Relaxed structures: Pbca HfO2(001) on P63mc ZnO(10-10)

1 cell of HfO2(001) on 3 of ZnO(10-10), with [100] along [0001]; the film is strained by +3.3% and −2.7% in the plane and +0.2% along its normal. The learned potential PET-MAD placed the film on the substrate, for up to three pairs of terminations. DFT then relaxed up to 6 Å on each side of the interface, with the rest of the substrate held and the rest of the film rigid, and the same atoms of each slab alone.

The strained slab of Pbca HfO2(001) alone (28 Hf and 56 O atoms), relaxed in r2SCAN+rVV10:
84
Lattice="0 5.2019 0 -9.6961 0 0 0 0 32" pbc="T T F"
O -0.314 1.679 7.08
O -5.162 4.514 7.08
O -3.105 2.128 7.4
O -7.954 4.064 7.401
Hf -8.86 0.489 8.103
Hf -4.011 0.502 8.103
Hf -1.497 2.813 8.282
Hf -6.346 3.38 8.282
O -7.175 1.386 8.646
O -2.328 4.806 8.647
O -4.977 1.872 9.473
O -0.129 4.321 9.474
O -0.096 1.728 9.569
O -4.944 4.465 9.569
O -2.434 2.261 10.063
O -7.281 3.931 10.065
Hf -1.412 0.427 10.57
Hf -6.26 0.564 10.57
Hf -8.913 3.06 10.953
Hf -4.065 3.132 10.952
O -7.977 1.166 11.427
O -3.129 5.023 11.43
O -5.399 1.842 11.999
O -0.551 4.353 11.999
O -0.593 1.742 12.169
O -5.443 4.453 12.168
O -3.138 2.474 12.739
O -7.993 3.708 12.744
Hf -8.907 0.461 13.198
Hf -4.059 0.534 13.197
Hf -6.27 3.059 13.581
Hf -1.422 3.138 13.58
O -7.188 1.119 14.037
O -2.337 5.088 14.037
O -0.071 1.813 14.623
O -4.921 4.39 14.623
O -4.921 1.789 14.768
O -0.071 4.415 14.767
O -2.335 2.489 15.355
O -7.188 3.721 15.354
Hf -6.268 0.457 15.81
Hf -1.421 0.537 15.811
Hf -8.908 3.061 16.192
Hf -4.059 3.135 16.193
O -7.992 1.107 16.646
O -3.139 5.077 16.651
O -5.406 1.804 17.236
O -0.561 4.384 17.235
O -0.559 1.783 17.379
O -5.405 4.404 17.378
O -3.138 2.474 17.963
O -7.993 3.708 17.968
Hf -8.907 0.461 18.422
Hf -4.059 0.534 18.421
Hf -6.27 3.059 18.805
Hf -1.422 3.138 18.804
O -7.188 1.119 19.262
O -2.337 5.088 19.261
O -0.042 1.853 19.834
O -4.887 4.347 19.834
O -4.934 1.756 20.009
O -0.086 4.444 20.01
O -2.355 2.419 20.572
O -7.201 3.787 20.571
Hf -6.262 0.461 21.049
Hf -1.414 0.54 21.048
Hf -4.064 3.031 21.439
Hf -8.911 3.174 21.441
O -7.889 1.345 21.944
O -3.039 4.857 21.946
O -0.53 1.864 22.431
O -5.378 4.34 22.432
O -5.347 1.727 22.543
O -0.497 4.478 22.546
O -3.146 2.202 23.361
O -7.993 4 23.355
Hf -3.979 0.214 23.717
Hf -8.829 0.786 23.716
Hf -6.313 3.096 23.901
Hf -1.466 3.106 23.902
O -7.236 1.488 24.627
O -2.389 4.714 24.628
O -0.33 1.893 24.925
O -5.181 4.313 24.926
